Relaxed structures from a DFT study of an O vacancy near the interface of amorphous La2O3 on amorphous HfO2

They can include metastable forms and reference structures, such as a clean host or a free molecule. Learned potentials proposed many of the starting structures, and made any amorphous part.

A periodic cell (Hf40La36O133), relaxed in r2SCAN:
209
Lattice="11 0 0 0 11 0 0 0 24.8596" pbc="T T T"
La 1.992 9.255 0.085
La 1.303 4.773 0.223
O 8.315 2.22 0.312
O 4.475 6.179 0.283
Hf 9.748 7.181 0.355
O 0.65 7.403 0.897
La 7.67 10.615 0.924
O 0.756 10.928 0.899
La 4.432 2.007 1.137
La 7.637 4.424 1.309
O 8.891 8.587 1.409
O 0.379 3.143 1.477
O 5.939 8.581 1.584
O 9.507 5.702 1.724
O 2.939 8.655 2.032
O 6.083 0.609 2.336
O 3.736 3.858 2.386
La 4.132 6.03 2.847
La 0.789 0.923 2.972
O 6.523 5.713 3.005
O 3.304 0.935 3.16
La 4.606 9.834 3.22
O 9.445 0.23 3.336
La 7.786 7.74 3.388
La 0.976 8.054 3.428
La 10.741 4.427 3.601
O 1.661 5.911 3.861
La 7.618 1.288 4.048
O 9.821 7.881 4.419
O 6.558 9.325 4.546
O 1.124 10.163 4.471
O 1 2.712 4.555
La 3.56 2.844 4.587
O 4.379 5.075 4.993
O 3.729 8.311 4.976
La 6.839 4.562 5.134
O 9.35 4.495 5.434
O 5.836 2.348 5.486
La 9.944 10.07 5.676
O 7.373 6.705 5.827
O 8.71 1.025 6.232
La 2.705 10.359 6.249
La 2.579 6.328 6.334
O 0.769 7.8 6.373
La 5.65 8.15 6.499
La 9.699 6.539 6.583
O 2.791 1.987 6.752
La 0.453 2.48 6.889
O 5.09 10.384 7.138
O 0.637 10.842 7.203
La 6.718 1.049 7.432
O 1.007 4.76 7.442
O 9.176 8.828 7.574
O 4.213 5.549 7.947
O 3.152 8.512 7.873
La 4.069 3.269 8.338
La 0.704 8.787 8.527
O 6.482 3.047 8.622
O 9.456 6.188 8.943
O 5.974 7.944 9.068
O 0.485 2.309 9.251
La 4.434 9.823 9.427
O 7.447 0.045 9.501
O 4.383 1.202 9.624
La 7.662 4.842 9.641
La 8.155 8.718 9.611
La 0.451 4.876 9.846
La 3.901 6.492 9.98
O 1.644 7.021 10.005
O 2.131 10.222 9.973
La 9.662 0.935 10.167
O 2.835 3.984 10.293
O 10.269 9.619 10.352
O 9.252 3.492 10.524
La 2.108 1.352 10.677
La 6.097 1.813 11.201
O 5.799 4.134 11.185
O 3.9 8.529 11.553
O 7.838 5.912 11.784
La 1.296 8.826 11.763
O 8.315 1.225 12.076
O 0.06 1.312 12.182
O 3.831 1.652 12.348
O 7.645 9.554 12.326
O 0.902 4.655 12.407
O 4.352 5.881 12.387
O 10.759 7.11 12.361
La 3.099 3.894 12.754
La 9.611 3.27 12.853
Hf 6.326 5.155 12.869
La 8.642 7.687 13.111
O 2.03 10.72 13.193
Hf 4.204 7.696 13.334
O 7.192 3.324 13.353
Hf 8.019 0.011 13.586
O 6.013 0.779 13.579
O 2.196 7.502 13.597
O 6.205 7.196 13.678
Hf 0.715 6.167 13.809
Hf 3.865 0.379 13.978
Hf 0.395 0.573 14.099
O 9.858 9.891 14.11
O 4.406 9.445 14.41
O 9.567 1.523 14.513
O 5.21 4.375 14.505
O 1.323 2.283 14.585
O 10.575 4.567 14.72
O 7.879 5.842 14.847
Hf 6.273 2.461 14.943
O 2.374 5.028 14.872
O 10.297 7.246 15.026
O 4.177 1.996 15.059
O 7.641 8.958 15.446
O 4.438 7.066 15.489
O 7.483 0.777 15.652
Hf 6.542 7.124 15.756
Hf 1.114 3.701 15.946
O 2.715 10.874 15.891
O 8.062 3.329 16.055
Hf 4.101 4.896 16.125
Hf 9.713 8.942 16.05
O 10.981 0.033 16.174
Hf 9.38 5.446 16.151
Hf 3.95 9.105 16.403
O 5.123 0.023 16.478
Hf 9.275 1.452 16.637
O 5.443 3.017 16.872
O 2.892 3.429 16.865
O 0.396 5.67 16.886
Hf 6.833 10.26 17.032
O 8.694 7.2 17.058
Hf 3.769 1.527 17.161
O 10.68 2.905 17.151
O 5.93 5.58 17.203
O 2.229 8.378 17.177
O 5.75 8.451 17.231
O 8.832 10.455 17.421
Hf 1.446 10.351 17.534
O 3.341 6.047 17.642
O 10.848 8.944 17.722
Hf 7.105 3.666 17.853
O 1.849 1.376 18.031
O 8.752 4.889 18.048
O 7.91 1.824 18.191
Hf 1.426 6.615 18.288
O 3.492 10.32 18.258
O 1.431 4.524 19.002
Hf 4.844 6.275 18.962
O 6.258 10.331 18.983
O 10.129 1.056 19.136
O 4.616 1.695 19.135
Hf 0.59 2.64 19.154
Hf 8.891 6.536 19.178
O 8.477 8.521 19.218
Hf 9.862 10.018 19.32
O 10.861 6.973 19.641
O 0.944 10.301 19.554
O 6.858 6.525 19.653
O 4.468 4.571 19.82
O 7.045 3.429 19.856
Hf 4.478 10.794 19.938
O 2.729 6.656 20.093
O 4.791 7.97 20.075
Hf 6.698 8.646 20.161
Hf 8.458 1.866 20.328
O 9.955 3.324 20.288
O 1.74 2.614 20.823
Hf 5.27 2.851 20.769
Hf 2.441 4.69 20.814
O 8.488 10.76 20.782
O 10.354 9.129 21.236
O 3.165 9.661 21.152
O 9.086 5.878 21.281
O 5.749 9.97 21.411
O 0.66 5.236 21.494
Hf 1.238 9.962 21.469
O 6.716 1.677 21.619
O 4.137 1.071 21.658
Hf 3.622 7.662 21.843
O 7.598 7.97 21.808
Hf 10.832 7.052 21.926
O 3.749 3.525 22.009
Hf 10.123 4.063 22.245
O 6.145 4.253 22.276
O 9.109 2.215 22.381
O 1.553 8.141 22.427
Hf 7.374 5.97 22.477
Hf 8.595 9.598 22.545
O 2.988 5.858 22.611
O 1.122 0.451 22.698
O 5.391 6.702 22.659
Hf 2.521 2.022 22.813
Hf 5.032 10.737 23.135
O 0.686 3.164 23.328
Hf 7.277 2.577 23.447
O 8.415 4.414 23.408
O 9.754 8.13 23.38
Hf 4.547 4.798 23.584
O 4.139 8.845 23.648
O 10.63 5.783 23.657
O 6.736 9.474 23.837
O 9.129 10.783 23.958
O 3.402 0.598 24.143
O 6.092 1.016 24.213
O 3.128 3.398 24.363
O 7.444 6.655 24.418
La 10.509 1.504 24.569
Hf 5.723 7.782 24.647
O 5.887 3.66 24.735

A periodic cell (Hf40La36O133, charge +1, net moment 1 μB), relaxed in r2SCAN:
209
Lattice="11 0 0 0 11 0 0 0 24.8596" pbc="T T T"
La 1.935 9.234 0.061
La 1.277 4.757 0.212
O 8.277 2.186 0.335
O 4.435 6.128 0.296
Hf 9.678 7.151 0.352
O 0.588 7.378 0.882
La 7.625 10.583 0.891
O 0.684 10.884 0.908
La 4.369 1.958 1.099
La 7.605 4.374 1.323
O 8.853 8.56 1.435
O 0.33 3.13 1.481
O 5.878 8.442 1.635
O 9.446 5.687 1.755
O 2.867 8.624 2.019
O 5.97 0.546 2.224
O 3.725 3.821 2.38
La 4.144 5.975 2.856
La 0.742 0.883 2.988
O 3.25 0.88 3.144
O 6.518 5.563 3.064
La 4.526 9.785 3.182
La 0.856 8.036 3.34
La 7.721 7.678 3.399
O 9.483 0.238 3.462
La 10.756 4.419 3.614
O 1.635 5.92 3.825
La 7.432 0.968 4.109
O 9.753 7.915 4.435
O 6.663 9.521 4.453
O 1.115 10.086 4.467
O 0.982 2.69 4.575
La 3.513 2.803 4.556
O 4.338 4.98 5.042
O 3.862 8.277 4.993
O 5.809 2.271 5.282
La 6.728 4.51 5.389
O 9.362 4.549 5.409
La 9.906 10.081 5.701
O 7.285 6.751 5.808
La 2.702 10.424 6.227
O 8.48 0.891 6.261
La 2.62 6.396 6.311
O 0.701 7.709 6.466
La 9.594 6.605 6.571
La 5.685 8.269 6.563
O 2.83 1.901 6.749
La 0.558 2.471 6.939
O 5.094 10.491 7.128
O 0.605 10.9 7.192
La 6.578 1.252 7.49
O 1.545 4.541 7.538
O 9.119 8.819 7.65
O 6.473 3.584 7.923
O 4.284 5.811 7.91
O 3.099 8.7 7.854
La 3.917 3.503 8.279
La 0.669 8.832 8.541
O 9.616 5.972 8.867
O 5.921 8.136 9.088
O 0.51 2.375 9.319
La 4.375 9.989 9.411
O 4.508 1.402 9.542
O 7.42 0.237 9.556
La 7.702 4.843 9.571
La 8.062 8.934 9.701
La 0.553 4.93 9.885
La 3.961 6.638 9.984
O 1.68 7.096 9.993
O 2.098 10.337 10.01
La 9.708 0.989 10.205
O 2.879 4.084 10.328
O 10.251 9.616 10.39
O 9.093 3.359 10.533
La 2.134 1.445 10.732
O 5.87 4.125 11.119
La 6.149 1.807 11.323
O 3.917 8.605 11.566
O 7.843 5.961 11.733
La 1.304 8.867 11.78
O 8.368 1.187 12.154
O 0.097 1.354 12.208
O 4.409 5.915 12.345
O 10.791 7.103 12.348
O 7.644 9.554 12.323
O 3.871 1.665 12.362
O 0.927 4.65 12.404
La 3.145 3.942 12.768
Hf 6.358 5.172 12.825
La 9.611 3.253 12.879
La 8.675 7.683 13.095
O 2.047 10.742 13.209
O 7.188 3.324 13.336
Hf 4.234 7.722 13.331
O 6.031 0.777 13.607
O 2.227 7.495 13.576
Hf 8.044 10.973 13.641
O 6.231 7.208 13.67
Hf 0.736 6.172 13.809
Hf 3.877 0.385 13.999
Hf 0.419 0.589 14.135
O 9.883 9.887 14.113
O 4.423 9.455 14.423
O 5.219 4.394 14.479
O 9.594 1.527 14.552
O 1.35 2.288 14.615
O 10.592 4.569 14.716
O 7.9 5.841 14.818
O 2.389 5.038 14.871
Hf 6.288 2.473 14.955
O 10.316 7.246 15.018
O 4.193 2.01 15.067
O 7.655 8.979 15.426
O 4.457 7.072 15.48
O 7.495 0.786 15.671
Hf 6.566 7.132 15.744
O 2.722 10.88 15.9
Hf 1.129 3.717 15.961
O 8.067 3.343 16.055
Hf 4.123 4.904 16.119
Hf 9.384 5.437 16.142
Hf 9.725 8.932 16.055
O 10.99 0.017 16.19
Hf 3.96 9.101 16.411
O 5.125 0.031 16.489
Hf 9.289 1.448 16.674
O 5.45 3.036 16.869
O 2.908 3.442 16.871
O 0.397 5.676 16.886
O 8.681 7.197 17.04
Hf 6.835 10.266 17.041
Hf 3.77 1.537 17.163
O 10.686 2.916 17.151
O 5.939 5.587 17.198
O 2.231 8.376 17.168
O 5.767 8.455 17.223
O 8.835 10.436 17.425
Hf 1.454 10.343 17.544
O 3.342 6.052 17.637
O 10.856 8.921 17.733
Hf 7.107 3.679 17.857
O 1.856 1.375 18.032
O 8.764 4.887 18.046
O 7.887 1.821 18.193
Hf 1.423 6.621 18.287
O 3.493 10.299 18.271
O 1.424 4.515 18.998
Hf 4.84 6.265 18.961
O 6.258 10.32 18.993
O 10.117 1.052 19.076
O 4.617 1.685 19.132
Hf 0.584 2.632 19.147
Hf 8.888 6.525 19.181
O 8.475 8.508 19.227
Hf 9.856 10.011 19.313
O 6.852 6.514 19.648
O 0.934 10.307 19.562
O 10.854 6.957 19.651
O 4.458 4.565 19.821
O 7.039 3.44 19.857
Hf 4.478 10.786 19.943
O 2.713 6.646 20.097
O 4.782 7.952 20.085
Hf 6.688 8.626 20.159
Hf 8.444 1.86 20.317
O 9.949 3.299 20.293
O 1.727 2.599 20.823
Hf 5.261 2.842 20.762
Hf 2.427 4.678 20.81
O 8.5 10.762 20.775
O 10.341 9.112 21.241
O 3.166 9.651 21.178
O 9.065 5.857 21.285
O 5.756 9.958 21.419
O 0.645 5.217 21.501
Hf 1.23 9.944 21.468
O 6.713 1.67 21.596
O 4.127 1.056 21.657
Hf 3.603 7.636 21.848
O 7.571 7.951 21.821
Hf 10.815 7.031 21.929
O 3.735 3.508 22.001
Hf 10.105 4.044 22.249
O 6.135 4.223 22.289
O 9.09 2.201 22.389
O 1.535 8.119 22.426
Hf 7.358 5.943 22.489
Hf 8.586 9.579 22.523
O 2.969 5.836 22.617
O 1.089 0.431 22.695
O 5.375 6.666 22.677
Hf 2.495 2.003 22.794
Hf 4.992 10.692 23.132
O 0.661 3.143 23.328
Hf 7.257 2.55 23.438
O 8.396 4.389 23.429
O 9.73 8.115 23.386
Hf 4.524 4.764 23.584
O 10.599 5.76 23.66
O 4.104 8.8 23.662
O 6.685 9.432 23.872
O 9.075 10.776 23.94
O 3.357 0.559 24.133
O 6.057 0.993 24.173
O 3.096 3.368 24.349
O 7.423 6.612 24.446
La 10.483 1.483 24.565
O 5.865 3.631 24.748
Hf 5.68 7.73 24.66

A periodic cell (Hf40La36O133, charge -1, net moment 1 μB), relaxed in r2SCAN:
209
Lattice="11 0 0 0 11 0 0 0 24.8596" pbc="T T T"
La 1.975 9.176 0.069
La 1.311 4.686 0.272
O 4.441 6.155 0.277
Hf 9.68 7.098 0.348
O 8.303 2.203 0.361
O 0.601 7.332 0.873
La 7.655 10.557 0.933
O 0.684 10.797 0.903
La 4.404 1.988 1.109
La 7.553 4.369 1.448
O 0.328 3.057 1.482
O 8.905 8.525 1.46
O 5.912 8.495 1.611
O 9.435 5.676 1.801
O 2.887 8.528 2.048
O 5.968 0.49 2.257
O 3.444 3.897 2.291
La 4.011 6.022 2.787
La 0.681 0.854 2.95
O 3.22 0.849 3.099
O 6.376 5.669 3.064
La 4.534 9.771 3.203
La 0.74 8.064 3.281
O 9.38 0.207 3.365
La 7.686 7.672 3.399
La 10.79 4.409 3.641
O 1.585 6.007 3.828
La 7.427 1.192 4.031
O 0.994 2.626 4.519
La 3.441 2.764 4.487
O 9.712 7.894 4.475
O 6.586 9.402 4.518
O 1.037 10.085 4.465
O 4.207 4.961 5.014
O 3.829 8.29 5.041
O 5.694 2.239 5.349
La 6.439 4.557 5.416
La 9.815 10.105 5.693
O 10.066 4.423 5.785
O 7.294 6.67 5.82
O 8.416 0.936 6.191
La 2.62 10.48 6.229
La 2.577 6.457 6.307
O 0.644 7.709 6.524
La 5.677 8.289 6.545
La 9.585 6.583 6.602
O 2.782 1.956 6.714
La 0.465 2.664 6.883
O 5.043 10.491 7.145
O 0.522 10.897 7.193
La 6.523 1.264 7.457
O 1.65 4.582 7.637
O 9.058 8.851 7.646
O 6.448 3.61 7.896
O 4.323 5.867 7.853
O 3.021 8.753 7.854
La 3.852 3.528 8.238
La 0.615 8.866 8.549
O 9.607 6.015 8.919
O 5.879 8.148 9.109
O 0.476 2.428 9.306
La 4.322 9.996 9.399
O 7.401 0.264 9.538
O 4.472 1.415 9.525
La 7.681 4.848 9.557
La 8.014 8.963 9.705
La 0.567 4.976 9.916
La 3.978 6.63 9.975
O 1.699 7.111 10.003
O 2.05 10.364 10.023
La 9.707 1.004 10.163
O 2.885 4.099 10.346
O 10.207 9.608 10.412
O 9.025 3.336 10.524
La 2.124 1.493 10.694
O 5.871 4.136 11.117
La 6.143 1.818 11.3
O 3.898 8.59 11.563
O 7.844 5.956 11.72
La 1.302 8.854 11.778
O 8.361 1.167 12.12
O 0.1 1.381 12.164
O 10.801 7.059 12.329
O 7.596 9.537 12.289
O 3.856 1.673 12.353
O 0.932 4.626 12.412
O 4.416 5.912 12.352
La 3.159 3.934 12.791
Hf 6.366 5.178 12.835
La 9.597 3.253 12.86
La 8.685 7.681 13.059
O 2.052 10.735 13.19
O 7.182 3.312 13.319
Hf 4.232 7.719 13.34
O 6.024 0.775 13.589
O 2.221 7.48 13.579
Hf 8.03 10.949 13.602
O 6.237 7.22 13.658
Hf 0.739 6.146 13.815
Hf 3.875 0.391 13.999
O 9.869 9.866 14.014
Hf 0.428 0.589 14.081
O 4.418 9.459 14.417
O 9.588 1.514 14.49
O 5.231 4.395 14.486
O 1.328 2.281 14.635
O 10.597 4.541 14.725
O 7.894 5.819 14.764
O 2.387 5.024 14.886
Hf 6.29 2.463 14.952
O 10.308 7.227 14.987
O 4.206 2.024 15.058
O 7.664 8.996 15.392
O 4.467 7.059 15.471
O 7.505 0.777 15.65
Hf 6.582 7.134 15.737
O 2.748 10.92 15.881
O 8.098 3.331 16.025
Hf 1.133 3.708 16.009
Hf 9.742 8.932 16.013
Hf 4.137 4.911 16.134
Hf 9.366 5.434 16.116
O 10.982 10.925 16.063
Hf 3.955 9.138 16.422
O 5.162 0.046 16.48
Hf 9.325 1.406 16.578
O 5.503 2.999 16.882
O 2.934 3.425 16.872
O 0.384 5.656 16.886
O 8.62 7.181 16.98
Hf 6.862 10.259 17.037
Hf 3.771 1.513 17.177
O 10.71 2.82 17.181
O 5.952 5.585 17.193
O 2.257 8.349 17.153
O 5.778 8.466 17.198
O 8.883 10.451 17.407
Hf 1.414 10.332 17.543
O 3.35 6.042 17.644
O 10.873 8.77 17.655
Hf 7.174 3.619 17.865
O 8.775 4.89 18.027
O 1.851 1.363 18.062
O 8.078 1.824 18.211
Hf 1.414 6.666 18.269
O 3.521 10.317 18.251
O 1.429 4.513 18.999
Hf 4.869 6.282 18.956
O 6.264 10.344 18.974
O 4.618 1.683 19.146
Hf 0.572 2.613 19.205
Hf 8.902 6.527 19.181
O 8.503 8.499 19.177
Hf 9.968 9.974 19.274
O 10.238 1.019 19.541
O 1.067 10.08 19.55
O 6.878 6.525 19.665
O 10.869 6.961 19.659
O 4.492 4.585 19.826
O 7.049 3.383 19.851
Hf 4.477 10.776 19.95
O 2.738 6.677 20.078
O 4.827 7.987 20.066
Hf 6.75 8.678 20.159
O 9.926 3.374 20.309
Hf 8.49 1.817 20.402
O 1.744 2.618 20.845
Hf 5.283 2.84 20.774
Hf 2.448 4.699 20.787
O 8.42 10.667 20.773
O 3.193 9.668 21.22
O 9.089 5.891 21.286
O 10.355 9.11 21.262
O 5.756 9.973 21.421
O 0.678 5.228 21.517
Hf 1.233 9.936 21.483
O 4.143 1.07 21.665
O 6.723 1.68 21.664
Hf 3.641 7.663 21.828
O 7.59 7.962 21.824
Hf 10.835 7.037 21.945
O 3.748 3.524 21.99
Hf 10.134 4.054 22.259
O 6.142 4.248 22.279
O 9.13 2.185 22.422
O 1.565 8.122 22.441
Hf 7.377 5.954 22.475
Hf 8.608 9.575 22.53
O 3.01 5.859 22.587
O 1.114 0.454 22.696
O 5.401 6.695 22.671
Hf 2.518 2.011 22.794
Hf 5.021 10.715 23.144
O 0.684 3.141 23.352
O 8.41 4.397 23.393
O 9.755 8.106 23.406
Hf 7.276 2.571 23.49
Hf 4.537 4.787 23.562
O 10.618 5.744 23.672
O 4.133 8.817 23.671
O 6.707 9.447 23.869
O 9.078 10.774 23.962
O 3.386 0.574 24.152
O 6.071 1.007 24.223
O 3.132 3.37 24.334
O 7.45 6.631 24.432
La 10.5 1.455 24.546
Hf 5.712 7.748 24.648
O 5.881 3.66 24.752

A periodic cell (Hf40La36O133, charge +1, net moment 1 μB), relaxed in r2SCAN:
209
Lattice="11 0 0 0 11 0 0 0 24.8596" pbc="T T T"
La 1.853 9.226 0.069
La 1.362 4.895 0.173
O 4.37 6.086 0.251
Hf 9.548 7.129 0.34
O 8.268 2.282 0.369
O 0.613 10.908 0.827
O 0.387 7.562 0.913
La 4.416 1.886 1.045
La 7.769 10.689 0.959
O 0.441 3.047 1.403
O 8.622 8.501 1.403
La 7.434 4.373 1.454
O 9.347 5.638 1.737
O 5.666 8.18 1.732
O 2.71 8.64 2.069
O 5.965 0.447 2.249
O 1.756 5.544 2.422
O 4.409 3.625 2.48
La 4.128 5.91 2.701
La 0.667 0.745 2.94
O 3.183 0.816 3.034
O 9.215 0.361 3.09
O 6.486 5.569 3.248
La 4.442 9.71 3.157
La 10.974 4.294 3.36
La 7.639 7.659 3.429
La 0.819 7.788 3.38
La 7.315 0.898 4.191
O 9.681 8.058 4.439
O 1.011 9.998 4.423
La 3.502 2.657 4.485
O 6.545 9.468 4.515
O 0.983 2.545 4.556
O 3.949 4.979 4.986
O 0.497 5.812 4.989
O 3.734 8.223 5.034
O 5.757 2.35 5.366
La 6.182 4.688 5.709
La 9.918 10.035 5.783
O 7.368 6.683 5.906
La 2.587 10.164 6.234
O 8.412 0.782 6.263
La 2.501 6.323 6.401
La 9.736 6.643 6.456
O 0.774 8.067 6.521
La 5.637 8.251 6.605
O 2.894 1.832 6.763
La 0.715 2.37 6.982
O 5.057 10.441 7.146
O 0.585 10.925 7.243
La 6.532 1.238 7.518
O 1.734 4.457 7.732
O 4.516 5.758 7.732
O 9.21 8.745 7.709
O 6.505 3.551 7.98
O 3.191 8.541 7.965
La 3.903 3.432 8.376
O 9.754 5.777 8.664
La 0.649 8.81 8.667
O 5.937 8.135 9.108
O 0.567 2.31 9.363
La 4.376 9.996 9.439
La 7.79 4.848 9.541
O 7.442 0.247 9.558
O 4.559 1.382 9.557
La 8.04 8.976 9.748
La 0.595 4.841 9.927
La 4.006 6.65 9.887
O 1.72 7.026 9.996
O 2.102 10.318 10.027
La 9.737 1.003 10.231
O 2.911 3.985 10.407
O 10.223 9.617 10.46
O 9.19 3.4 10.567
La 2.139 1.404 10.853
O 5.943 4.13 11.084
La 6.187 1.824 11.34
O 3.925 8.575 11.532
O 7.847 6.045 11.657
La 1.352 8.846 11.823
O 8.392 1.202 12.166
O 0.111 1.35 12.242
O 4.454 5.919 12.287
O 7.66 9.577 12.325
O 3.93 1.668 12.38
O 0.962 4.64 12.441
O 10.832 7.096 12.354
La 3.193 3.947 12.806
Hf 6.402 5.199 12.783
La 9.658 3.247 12.922
La 8.715 7.708 13.086
O 2.087 10.779 13.177
O 7.219 3.353 13.323
Hf 4.272 7.707 13.306
O 6.068 0.796 13.622
O 6.263 7.224 13.649
O 2.264 7.49 13.585
Hf 8.075 10.986 13.662
Hf 0.766 6.165 13.83
Hf 3.926 0.397 14.021
O 9.919 9.886 14.116
Hf 0.463 0.586 14.179
O 4.435 9.449 14.39
O 5.249 4.431 14.457
O 9.618 1.508 14.567
O 1.356 2.308 14.634
O 10.616 4.577 14.728
O 7.932 5.861 14.784
O 2.413 5.05 14.887
Hf 6.318 2.509 14.95
O 10.336 7.257 15.016
O 4.211 2.048 15.061
O 7.665 9.014 15.401
O 4.485 7.08 15.458
O 7.509 0.818 15.682
Hf 6.593 7.15 15.729
O 2.71 10.882 15.863
O 8.087 3.373 16.043
Hf 1.155 3.738 15.992
Hf 4.16 4.916 16.122
Hf 9.396 5.451 16.134
Hf 9.732 8.936 16.059
O -0.001 0.029 16.206
O 5.118 0.035 16.43
Hf 3.968 9.102 16.382
Hf 9.305 1.456 16.697
O 5.472 3.065 16.856
O 2.94 3.459 16.883
O 0.409 5.697 16.874
O 8.667 7.218 17.012
Hf 6.834 10.291 17.03
O 10.69 2.938 17.147
Hf 3.783 1.551 17.161
O 5.961 5.612 17.192
O 2.244 8.389 17.159
O 5.777 8.477 17.195
O 8.835 10.436 17.422
Hf 1.469 10.351 17.545
O 3.36 6.074 17.619
O 10.867 8.931 17.728
Hf 7.124 3.707 17.854
O 1.866 1.392 18.005
O 8.781 4.911 18.038
O 7.889 1.84 18.186
O 3.508 10.327 18.247
Hf 1.433 6.641 18.283
O 10.123 1.066 19.037
O 1.424 4.532 18.976
Hf 4.838 6.284 18.966
O 6.256 10.335 18.977
O 4.633 1.693 19.109
Hf 0.59 2.645 19.137
Hf 8.9 6.543 19.183
O 8.481 8.52 19.224
Hf 9.86 10.025 19.31
O 10.862 6.993 19.629
O 0.94 10.324 19.557
O 6.852 6.531 19.65
O 7.048 3.462 19.844
O 4.456 4.575 19.804
Hf 4.482 10.798 19.945
O 2.73 6.657 20.077
O 4.784 7.978 20.084
Hf 6.691 8.642 20.153
Hf 8.447 1.881 20.317
O 9.959 3.318 20.269
Hf 5.268 2.853 20.75
O 1.746 2.612 20.788
Hf 2.42 4.692 20.797
O 8.502 10.784 20.752
O 10.334 9.144 21.25
O 3.171 9.665 21.175
O 9.062 5.904 21.253
O 5.779 9.986 21.422
O 0.64 5.267 21.469
Hf 1.233 9.963 21.466
O 4.148 1.075 21.637
O 6.733 1.699 21.584
O 7.541 7.98 21.829
Hf 10.792 7.069 21.938
Hf 3.597 7.647 21.856
O 3.732 3.52 21.979
Hf 10.124 4.076 22.222
O 6.133 4.243 22.239
O 9.111 2.23 22.371
O 1.525 8.136 22.427
Hf 7.342 5.953 22.452
Hf 8.563 9.614 22.525
O 2.95 5.841 22.605
O 1.08 0.464 22.663
O 5.354 6.676 22.668
Hf 2.5 2.016 22.781
Hf 5.005 10.684 23.145
O 0.692 3.174 23.255
Hf 7.28 2.587 23.436
O 8.406 4.423 23.357
O 9.675 8.145 23.389
Hf 4.528 4.751 23.546
O 10.586 5.815 23.642
O 4.08 8.789 23.667
O 6.645 9.435 23.948
O 9.039 10.864 23.894
O 3.348 0.538 24.083
O 6.072 1.018 24.158
O 3.131 3.361 24.35
O 7.367 6.57 24.435
La 10.501 1.573 24.531
O 5.899 3.66 24.691
Hf 5.662 7.731 24.662
